Relaxed structures from a DFT study of an adlayer of atomic N on Ru/Si-terminated CsCl-type RuSi(110)

They can include metastable forms and reference structures, such as a clean host or a free molecule. Learned potentials proposed many of the starting structures, and made any amorphous part.

A slab (NRu32Si32), relaxed in rev-vdW-DF2 with the first 32 atoms held:
65
Lattice="10.1525 0 0 -3.3842 9.5719 0 0 0 22.5" pbc="T T F"
Ru 0.846 1.196 6
Si 3.384 1.196 6
Ru 5.922 1.196 6
Si 8.46 1.196 6
Si 0 3.59 6
Ru 2.538 3.59 6
Si 5.076 3.59 6
Ru 7.614 3.59 6
Ru -0.846 5.982 6
Si 1.692 5.982 6
Ru 4.23 5.982 6
Si 6.768 5.982 6
Si -1.692 8.375 6
Ru 0.846 8.375 6
Si 3.384 8.375 6
Ru 5.922 8.375 6
Si 0 0 8.072
Ru 2.538 0 8.072
Si 5.076 0 8.072
Ru 7.614 0 8.072
Ru -0.846 2.393 8.072
Si 1.692 2.393 8.072
Ru 4.23 2.393 8.072
Si 6.768 2.393 8.072
Si -1.692 4.786 8.072
Ru 0.846 4.786 8.072
Si 3.384 4.786 8.072
Ru 5.922 4.786 8.072
Ru -2.538 7.179 8.072
Si 0 7.179 8.072
Ru 2.538 7.179 8.072
Si 5.076 7.179 8.072
Ru 0.842 1.191 10.107
Ru 5.9 1.213 10.07
Ru 2.538 3.59 10.083
Ru 7.615 3.59 10.095
Ru -0.823 5.967 10.07
Ru 4.234 5.989 10.107
Ru 0.846 8.376 10.095
Ru 5.923 8.376 10.097
Si 3.384 1.202 10.172
Si 8.461 1.225 10.173
Si 0.005 3.591 10.172
Si 5.072 3.588 10.172
Si 1.692 5.978 10.172
Si 6.768 5.955 10.173
Si -1.666 8.386 10.173
Si 3.358 8.366 10.173
Ru 2.551 0.01 12.136
Ru 7.513 0.072 12.083
Ru -0.841 2.409 12.136
Ru 4.218 2.402 12.124
Ru 0.859 4.777 12.124
Ru 5.918 4.77 12.136
Ru -2.437 7.107 12.083
Ru 2.525 7.17 12.136
Si 5.091 0.021 12.263
Si 1.726 2.44 12.299
Si 6.754 2.373 12.264
Si 3.351 4.739 12.298
Si -1.677 4.806 12.263
Si -0.014 7.158 12.264
Si 0.177 0.25 12.419
Si 4.898 6.927 12.419
N 5.922 8.375 12.352

A slab (NRu32Si32), relaxed in rev-vdW-DF2 with the first 32 atoms held:
65
Lattice="10.1525 0 0 -3.3842 9.5719 0 0 0 22.5" pbc="T T F"
Ru 0.846 1.196 6
Si 3.384 1.196 6
Ru 5.922 1.196 6
Si 8.46 1.196 6
Si 0 3.59 6
Ru 2.538 3.59 6
Si 5.076 3.59 6
Ru 7.614 3.59 6
Ru -0.846 5.982 6
Si 1.692 5.982 6
Ru 4.23 5.982 6
Si 6.768 5.982 6
Si -1.692 8.375 6
Ru 0.846 8.375 6
Si 3.384 8.375 6
Ru 5.922 8.375 6
Si 0 0 8.072
Ru 2.538 0 8.072
Si 5.076 0 8.072
Ru 7.614 0 8.072
Ru -0.846 2.393 8.072
Si 1.692 2.393 8.072
Ru 4.23 2.393 8.072
Si 6.768 2.393 8.072
Si -1.692 4.786 8.072
Ru 0.846 4.786 8.072
Si 3.384 4.786 8.072
Ru 5.922 4.786 8.072
Ru -2.538 7.179 8.072
Si 0 7.179 8.072
Ru 2.538 7.179 8.072
Si 5.076 7.179 8.072
Ru 0.849 1.198 10.102
Ru 5.932 1.198 10.083
Si 0.002 3.589 10.14
Ru 2.537 3.586 10.102
Ru 7.629 3.594 10.148
Ru -0.845 5.967 10.148
Ru 4.213 5.996 10.072
Ru 0.847 8.365 10.083
Ru 5.904 8.386 10.072
Si 3.409 1.179 10.18
Si 8.459 1.191 10.166
Si 5.066 3.587 10.16
Si 1.696 5.986 10.166
Si 6.739 6.003 10.172
Si -1.693 8.385 10.161
Si 3.382 8.377 10.18
Ru 7.631 0.021 12.12
Ru 4.279 2.379 12.127
Ru 5.825 4.796 12.112
Ru 2.524 7.157 12.12
Ru 7.572 7.267 12.113
Ru -0.817 9.531 12.127
Si 1.821 2.302 12.18
Ru -0.749 2.361 12.166
Ru 0.909 4.705 12.167
Si 5.052 7.196 12.226
Si 6.8 2.418 12.255
Si -0.014 7.141 12.256
Si 1.713 9.557 12.252
Si 0.03 0.034 12.356
Si 3.363 4.747 12.357
Si 8.155 5.002 12.368
N -0.726 4.103 13.114

A slab (NRu32Si32), relaxed in rev-vdW-DF2 with the first 32 atoms held:
65
Lattice="10.1525 0 0 -3.3842 9.5719 0 0 0 22.5" pbc="T T F"
Ru 0.846 1.196 6
Si 3.384 1.196 6
Ru 5.922 1.196 6
Si 8.46 1.196 6
Si 0 3.59 6
Ru 2.538 3.59 6
Si 5.076 3.59 6
Ru 7.614 3.59 6
Ru -0.846 5.982 6
Si 1.692 5.982 6
Ru 4.23 5.982 6
Si 6.768 5.982 6
Si -1.692 8.375 6
Ru 0.846 8.375 6
Si 3.384 8.375 6
Ru 5.922 8.375 6
Si 0 0 8.072
Ru 2.538 0 8.072
Si 5.076 0 8.072
Ru 7.614 0 8.072
Ru -0.846 2.393 8.072
Si 1.692 2.393 8.072
Ru 4.23 2.393 8.072
Si 6.768 2.393 8.072
Si -1.692 4.786 8.072
Ru 0.846 4.786 8.072
Si 3.384 4.786 8.072
Ru 5.922 4.786 8.072
Ru -2.538 7.179 8.072
Si 0 7.179 8.072
Ru 2.538 7.179 8.072
Si 5.076 7.179 8.072
Ru 0.824 1.213 10.07
Ru 5.918 1.191 10.107
Ru 2.539 3.59 10.096
Ru 7.615 3.59 10.083
Ru -0.841 5.989 10.106
Ru 4.253 5.967 10.07
Ru 0.846 8.376 10.098
Ru 5.922 8.377 10.096
Si 3.384 1.224 10.174
Si 8.46 1.201 10.172
Si -0.005 3.589 10.172
Si 5.081 3.59 10.172
Si 1.692 5.955 10.174
Si 6.77 5.978 10.172
Si -1.718 8.366 10.174
Si 3.41 8.385 10.174
Ru 7.627 0.01 12.136
Ru 2.435 0.072 12.085
Ru 4.235 2.408 12.136
Ru 9.294 2.402 12.123
Ru 0.841 4.77 12.136
Ru 5.935 4.777 12.123
Ru 2.64 7.106 12.085
Ru 7.601 7.168 12.136
Si 0.013 0.02 12.263
Si 1.678 2.373 12.264
Si 6.801 2.44 12.3
Si 8.427 4.739 12.302
Si 3.398 4.805 12.263
Si 5.062 7.159 12.264
Si 5.253 0.25 12.417
Si -0.177 6.928 12.416
N 0.846 8.375 12.357

A slab (N4Ru32Si32), relaxed in rev-vdW-DF2 with the first 32 atoms held:
68
Lattice="10.1525 0 0 -3.3842 9.5719 0 0 0 22.5" pbc="T T F"
Ru 0.846 1.196 6
Si 3.384 1.196 6
Ru 5.922 1.196 6
Si 8.46 1.196 6
Si 0 3.59 6
Ru 2.538 3.59 6
Si 5.076 3.59 6
Ru 7.614 3.59 6
Ru -0.846 5.982 6
Si 1.692 5.982 6
Ru 4.23 5.982 6
Si 6.768 5.982 6
Si -1.692 8.375 6
Ru 0.846 8.375 6
Si 3.384 8.375 6
Ru 5.922 8.375 6
Si 0 0 8.072
Ru 2.538 0 8.072
Si 5.076 0 8.072
Ru 7.614 0 8.072
Ru -0.846 2.393 8.072
Si 1.692 2.393 8.072
Ru 4.23 2.393 8.072
Si 6.768 2.393 8.072
Si -1.692 4.786 8.072
Ru 0.846 4.786 8.072
Si 3.384 4.786 8.072
Ru 5.922 4.786 8.072
Ru -2.538 7.179 8.072
Si 0 7.179 8.072
Ru 2.538 7.179 8.072
Si 5.076 7.179 8.072
Ru 5.943 1.226 10.069
Ru 0.933 1.32 10.097
Ru 7.635 3.619 10.07
Ru 2.625 3.712 10.097
Ru -0.825 6.012 10.07
Ru 4.317 6.105 10.098
Ru 0.867 8.405 10.07
Ru 6.01 8.499 10.098
Si 3.372 1.167 10.164
Si 8.436 1.175 10.164
Si -0.024 3.568 10.164
Si 5.064 3.56 10.164
Si 1.668 5.961 10.164
Si 6.756 5.952 10.164
Si -1.704 8.345 10.164
Si 3.36 8.354 10.164
Ru 4.195 2.252 12.091
Ru 9.185 2.313 12.091
Ru 5.886 4.645 12.09
Ru 0.725 4.706 12.09
Ru 7.579 7.038 12.09
Ru 2.417 7.099 12.091
Ru -0.882 9.431 12.09
Ru 4.109 9.491 12.09
Si 6.679 2.267 12.236
Si 8.371 4.659 12.236
Si -0.089 7.053 12.236
Si 1.603 9.447 12.236
Si 1.5 2.122 12.496
Si 3.192 4.516 12.498
Si 4.884 6.907 12.5
Si 6.576 9.299 12.497
N 0.651 0.919 13.395
N 2.343 3.312 13.395
N 4.036 5.704 13.397
N 5.726 8.099 13.396

A slab (N4Ru32Si32), relaxed in rev-vdW-DF2 with the first 32 atoms held:
68
Lattice="10.1525 0 0 -3.3842 9.5719 0 0 0 22.5" pbc="T T F"
Ru 0.846 1.196 6
Si 3.384 1.196 6
Ru 5.922 1.196 6
Si 8.46 1.196 6
Si 0 3.59 6
Ru 2.538 3.59 6
Si 5.076 3.59 6
Ru 7.614 3.59 6
Ru -0.846 5.982 6
Si 1.692 5.982 6
Ru 4.23 5.982 6
Si 6.768 5.982 6
Si -1.692 8.375 6
Ru 0.846 8.375 6
Si 3.384 8.375 6
Ru 5.922 8.375 6
Si 0 0 8.072
Ru 2.538 0 8.072
Si 5.076 0 8.072
Ru 7.614 0 8.072
Ru -0.846 2.393 8.072
Si 1.692 2.393 8.072
Ru 4.23 2.393 8.072
Si 6.768 2.393 8.072
Si -1.692 4.786 8.072
Ru 0.846 4.786 8.072
Si 3.384 4.786 8.072
Ru 5.922 4.786 8.072
Ru -2.538 7.179 8.072
Si 0 7.179 8.072
Ru 2.538 7.179 8.072
Si 5.076 7.179 8.072
Ru 0.851 1.204 9.999
Ru 2.533 3.582 9.999
Ru 4.233 5.987 10.108
Si 6.784 5.972 10.13
Si 3.369 8.386 10.13
Ru 5.919 8.371 10.108
Si 3.345 1.224 10.156
Ru 5.92 1.199 10.157
Si 8.475 1.177 10.156
Si 0.039 3.562 10.155
Si 5.062 3.609 10.156
Ru 7.617 3.587 10.157
Ru -0.843 5.981 10.158
Si 1.716 5.975 10.156
Si -1.715 8.383 10.156
Ru 0.843 8.377 10.157
Ru 2.41 0.007 12.094
Ru -0.797 2.274 12.094
Ru 4.181 2.513 12.094
Ru 0.975 4.779 12.094
Si 5.076 7.179 12.095
Si 6.768 2.393 12.225
Ru 5.887 4.837 12.194
Si 0 7.179 12.225
Ru 2.598 7.163 12.194
Ru 7.555 7.195 12.195
Ru 4.265 9.522 12.195
Si 4.732 0.244 12.284
Si -1.348 4.543 12.284
Si 1.692 2.393 12.535
Si 3.542 5.009 12.761
Si 6.611 9.35 12.76
N 7.559 5.423 13.107
N 2.593 8.935 13.107
N 0.793 1.122 13.361
N 2.591 3.664 13.362

A slab (N4Ru32Si32), relaxed in rev-vdW-DF2 with the first 32 atoms held:
68
Lattice="10.1525 0 0 -3.3842 9.5719 0 0 0 22.5" pbc="T T F"
Ru 0.846 1.196 6
Si 3.384 1.196 6
Ru 5.922 1.196 6
Si 8.46 1.196 6
Si 0 3.59 6
Ru 2.538 3.59 6
Si 5.076 3.59 6
Ru 7.614 3.59 6
Ru -0.846 5.982 6
Si 1.692 5.982 6
Ru 4.23 5.982 6
Si 6.768 5.982 6
Si -1.692 8.375 6
Ru 0.846 8.375 6
Si 3.384 8.375 6
Ru 5.922 8.375 6
Si 0 0 8.072
Ru 2.538 0 8.072
Si 5.076 0 8.072
Ru 7.614 0 8.072
Ru -0.846 2.393 8.072
Si 1.692 2.393 8.072
Ru 4.23 2.393 8.072
Si 6.768 2.393 8.072
Si -1.692 4.786 8.072
Ru 0.846 4.786 8.072
Si 3.384 4.786 8.072
Ru 5.922 4.786 8.072
Ru -2.538 7.179 8.072
Si 0 7.179 8.072
Ru 2.538 7.179 8.072
Si 5.076 7.179 8.072
Ru 5.897 1.181 10.025
Ru 7.557 3.545 10.046
Ru 0.858 1.189 10.148
Ru 2.55 3.58 10.075
Ru -0.868 5.937 10.101
Ru 4.235 5.998 10.086
Si -1.653 8.355 10.141
Ru 0.836 8.356 10.076
Si 3.377 8.399 10.147
Ru 5.933 8.394 10.13
Si 3.403 1.19 10.155
Si 8.443 1.232 10.154
Si 0.025 3.63 10.171
Si 5.082 3.591 10.173
Si 1.701 6.006 10.175
Si 6.783 5.969 10.156
Ru 7.56 0.067 12.088
Ru 4.222 2.379 12.087
Ru -0.856 2.542 12.087
Ru 0.963 4.819 12.116
Ru 5.929 4.86 12.095
Ru -2.506 7.224 12.135
Ru 2.595 7.253 12.126
Si 1.708 2.453 12.203
Si 3.458 4.772 12.197
Si 5.109 7.267 12.236
Ru -0.748 9.506 12.184
Si 9.875 0.294 12.29
Si 6.808 2.56 12.444
Si 1.648 9.465 12.52
Si 0.234 7.25 12.586
Si -1.535 5.079 12.698
N -2.447 8.946 13.097
N 5.935 1.244 13.218
N 7.732 3.741 13.352
N -0.327 5.945 13.597

A slab (N4Ru32Si32), relaxed in rev-vdW-DF2 with the first 32 atoms held:
68
Lattice="10.1525 0 0 -3.3842 9.5719 0 0 0 22.5" pbc="T T F"
Ru 0.846 1.196 6
Si 3.384 1.196 6
Ru 5.922 1.196 6
Si 8.46 1.196 6
Si 0 3.59 6
Ru 2.538 3.59 6
Si 5.076 3.59 6
Ru 7.614 3.59 6
Ru -0.846 5.982 6
Si 1.692 5.982 6
Ru 4.23 5.982 6
Si 6.768 5.982 6
Si -1.692 8.375 6
Ru 0.846 8.375 6
Si 3.384 8.375 6
Ru 5.922 8.375 6
Si 0 0 8.072
Ru 2.538 0 8.072
Si 5.076 0 8.072
Ru 7.614 0 8.072
Ru -0.846 2.393 8.072
Si 1.692 2.393 8.072
Ru 4.23 2.393 8.072
Si 6.768 2.393 8.072
Si -1.692 4.786 8.072
Ru 0.846 4.786 8.072
Si 3.384 4.786 8.072
Ru 5.922 4.786 8.072
Ru -2.538 7.179 8.072
Si 0 7.179 8.072
Ru 2.538 7.179 8.072
Si 5.076 7.179 8.072
Ru 2.505 3.586 10.028
Ru 4.185 5.943 10.048
Ru 0.847 1.213 10.052
Ru 5.888 1.22 10.09
Si 0.018 3.588 10.15
Si 5.062 3.627 10.142
Ru 7.607 3.575 10.091
Ru -0.817 5.959 10.059
Ru 5.922 8.304 10.101
Ru 0.839 8.379 10.099
Si 3.353 1.198 10.162
Si 8.532 1.178 10.19
Si 1.707 5.976 10.159
Si 6.807 5.994 10.203
Si 3.405 8.343 10.168
Si -1.711 8.375 10.242
Ru 2.566 0.044 12.13
Ru 7.64 0.045 12.081
Ru 9.272 2.475 12.131
Ru 4.073 2.554 12.092
Ru 0.898 4.776 12.123
Ru 5.91 4.79 12.091
Ru 2.516 7.231 12.116
Si -1.681 4.812 12.213
Ru -2.389 7.092 12.18
Si 0.027 7.189 12.208
Si 6.915 2.676 12.343
N 5.85 1.267 12.379
Si 1.701 2.465 12.386
Si 3.331 4.802 12.379
Si 1.511 9.359 12.377
Si 5.207 7.504 12.685
N 4.34 6.06 13.101
Si 9.732 0.092 13.2
N 0.949 1.12 13.24
N 6.581 8.018 13.641

A slab (N6Ru32Si32), relaxed in rev-vdW-DF2 with the first 32 atoms held:
70
Lattice="10.1525 0 0 -3.3842 9.5719 0 0 0 22.5" pbc="T T F"
Ru 0.846 1.196 6
Si 3.384 1.196 6
Ru 5.922 1.196 6
Si 8.46 1.196 6
Si 0 3.59 6
Ru 2.538 3.59 6
Si 5.076 3.59 6
Ru 7.614 3.59 6
Ru -0.846 5.982 6
Si 1.692 5.982 6
Ru 4.23 5.982 6
Si 6.768 5.982 6
Si -1.692 8.375 6
Ru 0.846 8.375 6
Si 3.384 8.375 6
Ru 5.922 8.375 6
Si 0 0 8.072
Ru 2.538 0 8.072
Si 5.076 0 8.072
Ru 7.614 0 8.072
Ru -0.846 2.393 8.072
Si 1.692 2.393 8.072
Ru 4.23 2.393 8.072
Si 6.768 2.393 8.072
Si -1.692 4.786 8.072
Ru 0.846 4.786 8.072
Si 3.384 4.786 8.072
Ru 5.922 4.786 8.072
Ru -2.538 7.179 8.072
Si 0 7.179 8.072
Ru 2.538 7.179 8.072
Si 5.076 7.179 8.072
Ru 0.862 1.219 9.998
Ru 2.523 3.568 9.998
Si 3.351 1.22 10.127
Ru 5.918 1.189 10.114
Ru 7.609 3.579 10.084
Ru -0.838 5.992 10.084
Ru 4.21 5.974 10.091
Ru 0.852 8.382 10.114
Ru 5.923 8.398 10.091
Si 8.474 1.179 10.16
Si 0.029 3.569 10.154
Si 5.058 3.622 10.157
Si 1.713 5.976 10.16
Si 6.723 6.014 10.182
Si -1.73 8.383 10.157
Si 3.406 8.361 10.242
Ru 2.432 0.012 12.077
Ru -0.81 2.314 12.072
Ru 4.184 2.489 12.077
Si -1.493 4.645 12.127
Ru 0.932 4.779 12.072
Ru 7.612 0.029 12.193
Si 4.771 0.216 12.16
Si 6.769 2.373 12.171
Ru 6.053 4.751 12.191
Ru -2.462 7.068 12.191
Si 0.018 7.185 12.171
Ru 2.509 7.172 12.192
Si 1.685 2.398 12.471
Si 3.67 5.022 12.92
Si 6.642 9.224 12.923
N 2.545 8.969 13.121
N 0.791 1.104 13.237
N 2.61 3.671 13.236
N 6.223 6.368 13.31
Si 4.88 7.317 13.798
N 3.504 6.369 13.994
N 5.317 8.931 13.995

A slab (N6Ru32Si32), relaxed in rev-vdW-DF2 with the first 32 atoms held:
70
Lattice="10.1525 0 0 -3.3842 9.5719 0 0 0 22.5" pbc="T T F"
Ru 0.846 1.196 6
Si 3.384 1.196 6
Ru 5.922 1.196 6
Si 8.46 1.196 6
Si 0 3.59 6
Ru 2.538 3.59 6
Si 5.076 3.59 6
Ru 7.614 3.59 6
Ru -0.846 5.982 6
Si 1.692 5.982 6
Ru 4.23 5.982 6
Si 6.768 5.982 6
Si -1.692 8.375 6
Ru 0.846 8.375 6
Si 3.384 8.375 6
Ru 5.922 8.375 6
Si 0 0 8.072
Ru 2.538 0 8.072
Si 5.076 0 8.072
Ru 7.614 0 8.072
Ru -0.846 2.393 8.072
Si 1.692 2.393 8.072
Ru 4.23 2.393 8.072
Si 6.768 2.393 8.072
Si -1.692 4.786 8.072
Ru 0.846 4.786 8.072
Si 3.384 4.786 8.072
Ru 5.922 4.786 8.072
Ru -2.538 7.179 8.072
Si 0 7.179 8.072
Ru 2.538 7.179 8.072
Si 5.076 7.179 8.072
Ru 5.904 1.21 9.982
Ru 7.589 3.57 10.031
Ru 0.856 8.406 10.031
Ru 0.831 1.174 10.118
Si 3.404 1.191 10.138
Si 8.43 1.24 10.138
Ru 2.538 3.59 10.062
Si 5.089 3.574 10.138
Ru -0.826 5.969 10.079
Ru 4.247 6.004 10.118
Si 3.333 8.39 10.138
Si 0.004 3.617 10.201
Si 6.828 5.947 10.165
Si 1.668 5.97 10.201
Si -1.639 8.331 10.165
Ru 5.943 8.361 10.157
Ru 7.463 0.107 12.057
Ru 4.215 2.404 12.063
Ru 9.27 2.463 12.104
Ru 5.937 4.798 12.124
Ru 2.46 7.19 12.104
Ru -0.853 9.555 12.124
Si 9.823 0.205 12.221
Si 1.7 2.37 12.174
Ru 0.944 4.716 12.162
Si 3.408 4.786 12.174
Si 4.773 7.421 12.221
Ru -2.393 7.077 12.261
Si 6.783 2.594 12.64
Si 1.506 9.49 12.641
Si -1.496 4.853 13.065
N 5.988 6.536 13.064
Si 0.002 6.971 13.066
N -2.475 8.926 13.065
N 5.899 1.212 13.226
N 7.97 3.386 13.625
N 1.157 8.106 13.626
N -0.173 5.505 13.939

A slab (N6Ru32Si32), relaxed in rev-vdW-DF2 with the first 32 atoms held:
70
Lattice="10.1525 0 0 -3.3842 9.5719 0 0 0 22.5" pbc="T T F"
Ru 0.846 1.196 6
Si 3.384 1.196 6
Ru 5.922 1.196 6
Si 8.46 1.196 6
Si 0 3.59 6
Ru 2.538 3.59 6
Si 5.076 3.59 6
Ru 7.614 3.59 6
Ru -0.846 5.982 6
Si 1.692 5.982 6
Ru 4.23 5.982 6
Si 6.768 5.982 6
Si -1.692 8.375 6
Ru 0.846 8.375 6
Si 3.384 8.375 6
Ru 5.922 8.375 6
Si 0 0 8.072
Ru 2.538 0 8.072
Si 5.076 0 8.072
Ru 7.614 0 8.072
Ru -0.846 2.393 8.072
Si 1.692 2.393 8.072
Ru 4.23 2.393 8.072
Si 6.768 2.393 8.072
Si -1.692 4.786 8.072
Ru 0.846 4.786 8.072
Si 3.384 4.786 8.072
Ru 5.922 4.786 8.072
Ru -2.538 7.179 8.072
Si 0 7.179 8.072
Ru 2.538 7.179 8.072
Si 5.076 7.179 8.072
Ru 0.855 1.222 9.989
Ru 2.519 3.575 9.988
Si 3.333 1.232 10.143
Ru 5.903 1.196 10.132
Si 8.474 1.168 10.145
Si 0.036 3.564 10.125
Si 5.067 3.612 10.148
Ru 7.614 3.586 10.124
Ru -0.842 5.981 10.125
Ru 4.23 5.959 10.065
Si -1.717 8.373 10.146
Ru 0.841 8.389 10.132
Ru 5.946 8.39 10.067
Si 1.729 5.979 10.15
Si 6.748 5.997 10.195
Si 3.443 8.332 10.163
Ru 2.378 0.022 12.072
Ru -0.8 2.29 12.071
Ru 4.149 2.53 12.073
Ru 0.958 4.772 12.074
Si 4.693 0.267 12.242
Si 6.756 2.407 12.171
Si -1.378 4.563 12.197
Ru 5.902 4.791 12.169
Si -0.02 7.18 12.174
Ru 2.57 7.197 12.176
Ru 7.598 7.19 12.169
Ru 4.212 9.547 12.167
Si 1.668 2.398 12.514
Si 6.555 9.405 12.822
Si 3.456 5.026 12.865
N 7.574 5.41 13.086
Si 5.063 7.142 13.149
N 2.552 8.965 13.063
N 0.788 1.145 13.336
N 2.552 3.637 13.349
N 4.668 5.653 13.899
N 6.308 8.071 13.865

A slab (N6Ru32Si32), relaxed in rev-vdW-DF2 with the first 32 atoms held:
70
Lattice="10.1525 0 0 -3.3842 9.5719 0 0 0 22.5" pbc="T T F"
Ru 0.846 1.196 6
Si 3.384 1.196 6
Ru 5.922 1.196 6
Si 8.46 1.196 6
Si 0 3.59 6
Ru 2.538 3.59 6
Si 5.076 3.59 6
Ru 7.614 3.59 6
Ru -0.846 5.982 6
Si 1.692 5.982 6
Ru 4.23 5.982 6
Si 6.768 5.982 6
Si -1.692 8.375 6
Ru 0.846 8.375 6
Si 3.384 8.375 6
Ru 5.922 8.375 6
Si 0 0 8.072
Ru 2.538 0 8.072
Si 5.076 0 8.072
Ru 7.614 0 8.072
Ru -0.846 2.393 8.072
Si 1.692 2.393 8.072
Ru 4.23 2.393 8.072
Si 6.768 2.393 8.072
Si -1.692 4.786 8.072
Ru 0.846 4.786 8.072
Si 3.384 4.786 8.072
Ru 5.922 4.786 8.072
Ru -2.538 7.179 8.072
Si 0 7.179 8.072
Ru 2.538 7.179 8.072
Si 5.076 7.179 8.072
Ru 5.928 1.195 9.985
Ru 7.609 3.576 10.018
Si 3.425 1.166 10.13
Si 8.415 1.226 10.128
Si -0.024 3.609 10.133
Si 5.126 3.578 10.145
Ru -0.854 5.979 10.11
Si 1.68 5.999 10.131
Ru 4.221 5.976 10.139
Si 6.788 5.984 10.142
Si -1.675 8.366 10.132
Ru 0.849 8.367 10.062
Si 3.363 8.386 10.131
Ru 5.923 8.383 10.142
Ru 0.84 1.21 10.179
Ru 2.538 3.587 10.172
Ru 7.507 0.026 12.073
Ru 4.36 2.3 12.084
Ru 9.224 2.502 12.117
Ru 6.027 4.818 12.094
Ru 2.492 7.193 12.122
Ru -0.791 9.5 12.132
Si 9.844 0.22 12.225
Si 1.982 2.219 12.233
Ru 0.754 4.85 12.231
Ru -2.487 7.192 12.185
Si 5.019 7.199 12.195
Si 3.704 4.568 12.275
Si 6.84 2.49 12.635
Si -0.082 7.08 12.561
Si -1.634 5.034 12.679
Si 1.618 9.423 12.699
N 0.744 3.03 13.115
N 2.471 5.44 13.102
N -2.473 8.957 13.114
N 5.926 1.179 13.353
N 7.589 3.818 13.509
N 0.694 8.246 13.591

A slab (N8Ru32Si32), relaxed in rev-vdW-DF2 with the first 32 atoms held:
72
Lattice="10.1525 0 0 -3.3842 9.5719 0 0 0 22.5" pbc="T T F"
Ru 0.846 1.196 6
Si 3.384 1.196 6
Ru 5.922 1.196 6
Si 8.46 1.196 6
Si 0 3.59 6
Ru 2.538 3.59 6
Si 5.076 3.59 6
Ru 7.614 3.59 6
Ru -0.846 5.982 6
Si 1.692 5.982 6
Ru 4.23 5.982 6
Si 6.768 5.982 6
Si -1.692 8.375 6
Ru 0.846 8.375 6
Si 3.384 8.375 6
Ru 5.922 8.375 6
Si 0 0 8.072
Ru 2.538 0 8.072
Si 5.076 0 8.072
Ru 7.614 0 8.072
Ru -0.846 2.393 8.072
Si 1.692 2.393 8.072
Ru 4.23 2.393 8.072
Si 6.768 2.393 8.072
Si -1.692 4.786 8.072
Ru 0.846 4.786 8.072
Si 3.384 4.786 8.072
Ru 5.922 4.786 8.072
Ru -2.538 7.179 8.072
Si 0 7.179 8.072
Ru 2.538 7.179 8.072
Si 5.076 7.179 8.072
Si 3.354 1.075 10.144
Si 8.431 1.075 10.144
Ru 0.883 1.246 10.07
Ru 5.96 1.246 10.069
Si -0.03 3.469 10.144
Si 5.046 3.468 10.144
Ru 2.575 3.639 10.07
Ru 7.652 3.639 10.069
Si 1.662 5.861 10.144
Si 6.739 5.861 10.144
Ru -0.809 6.032 10.07
Ru 4.268 6.032 10.07
Si -1.722 8.254 10.144
Si 3.354 8.254 10.144
Ru 0.883 8.425 10.07
Ru 5.96 8.425 10.07
Ru 3.948 2.222 12.053
Ru 9.024 2.222 12.053
Ru 0.564 4.615 12.053
Ru 5.641 4.615 12.053
Ru 2.256 7.008 12.053
Ru 7.333 7.008 12.053
Ru -1.128 9.401 12.053
Ru 3.948 9.401 12.053
Si 1.149 1.909 12.629
Si 6.226 1.909 12.629
Si 2.841 4.303 12.63
Si 7.918 4.303 12.629
Si -0.543 6.696 12.63
Si 4.533 6.694 12.63
Si 1.149 9.089 12.629
Si 6.225 9.088 12.629
N 0.652 0.453 13.426
N 5.728 0.454 13.426
N 2.345 2.846 13.426
N 7.42 2.847 13.426
N -1.039 5.239 13.427
N 4.037 5.238 13.427
N 0.653 7.632 13.426
N 5.729 7.632 13.426

A slab (N8Ru32Si32), relaxed in rev-vdW-DF2 with the first 32 atoms held:
72
Lattice="10.1525 0 0 -3.3842 9.5719 0 0 0 22.5" pbc="T T F"
Ru 0.846 1.196 6
Si 3.384 1.196 6
Ru 5.922 1.196 6
Si 8.46 1.196 6
Si 0 3.59 6
Ru 2.538 3.59 6
Si 5.076 3.59 6
Ru 7.614 3.59 6
Ru -0.846 5.982 6
Si 1.692 5.982 6
Ru 4.23 5.982 6
Si 6.768 5.982 6
Si -1.692 8.375 6
Ru 0.846 8.375 6
Si 3.384 8.375 6
Ru 5.922 8.375 6
Si 0 0 8.072
Ru 2.538 0 8.072
Si 5.076 0 8.072
Ru 7.614 0 8.072
Ru -0.846 2.393 8.072
Si 1.692 2.393 8.072
Ru 4.23 2.393 8.072
Si 6.768 2.393 8.072
Si -1.692 4.786 8.072
Ru 0.846 4.786 8.072
Si 3.384 4.786 8.072
Ru 5.922 4.786 8.072
Ru -2.538 7.179 8.072
Si 0 7.179 8.072
Ru 2.538 7.179 8.072
Si 5.076 7.179 8.072
Ru 5.919 1.202 9.985
Ru 7.609 3.591 9.985
Si 3.426 1.173 10.119
Si 8.427 1.219 10.137
Ru 2.546 3.58 10.149
Si 5.122 3.557 10.097
Ru -0.859 5.971 10.066
Ru 4.241 5.978 10.15
Si 6.805 5.951 10.12
Si -1.647 8.343 10.13
Ru 0.852 8.392 10.067
Ru 0.875 1.184 10.151
Si -0.034 3.639 10.155
Si 1.651 6.011 10.223
Si 3.326 8.391 10.155
Ru 5.944 8.352 10.151
Ru 7.513 0.058 12.072
Ru 4.347 2.283 12.097
Ru 9.217 2.469 12.072
Ru 6.065 4.712 12.097
Si 9.96 0.136 12.154
Si 1.436 2.557 12.198
Si 3.694 4.566 12.15
Ru 0.848 4.809 12.188
Ru -2.46 7.154 12.237
Ru 2.517 7.169 12.188
Si 4.835 7.365 12.198
Ru -0.796 9.506 12.238
Si 6.773 2.389 12.649
N 2.669 1.712 13.065
Si -1.43 5.003 13.053
N 6.043 6.484 13.065
Si 1.574 9.252 13.054
N 2.572 5.361 13.155
N -0.905 7.819 13.153
N 5.944 1.064 13.393
N 7.745 3.613 13.395
Si 0.407 6.889 13.814
N -0.156 5.346 14.162
N 1.674 7.937 14.162
